Relaxed crystal structures

Sc2GeN (P63/mmc), relaxed in PBEsol:
{"group": "P6_3/mmc", "cell": {"a": 3.198, "c": 13.53}, "sites": [["Sc", "4f", "1/3", "2/3", 0.5891], ["Ge", "2c", "1/3", "2/3", 0.25], ["N", "2a", 0, 0, 0]]}

Sc36GaGe18N18 (P-6m2), no spin, relaxed in r2SCAN:
{"group": "P-6m2", "cell": {"a": 9.775, "c": 13.547}, "sites": [["Ga", "1a", 0, 0, 0], ["Ge", "3j", 0.1404, 0.8596, 0], ["Ge", "3j", 0.4473, 0.5527, 0], ["Ge", "3j", 0.7707, 0.2293, 0], ["Sc", "6n", 0.89, 0.11, 0.1576], ["Sc", "6n", 0.225, 0.775, 0.1669], ["Sc", "6n", 0.5556, 0.4444, 0.1628], ["N", "2g", 0, 0, 0.2512], ["N", "2h", "1/3", "2/3", 0.2556], ["N", "2i", "2/3", "1/3", 0.2512], ["N", "12o", 0.334, 0.0003, 0.2517], ["Sc", "6n", 0.1113, 0.8887, 0.3395], ["Sc", "6n", 0.4471, 0.5529, 0.3442], ["Sc", "6n", 0.7796, 0.2204, 0.3404], ["Ge", "3k", 0.2332, 0.7668, 0.5], ["Ge", "3k", 0.5702, 0.4298, 0.5], ["Ge", "3k", 0.902, 0.098, 0.5]]}
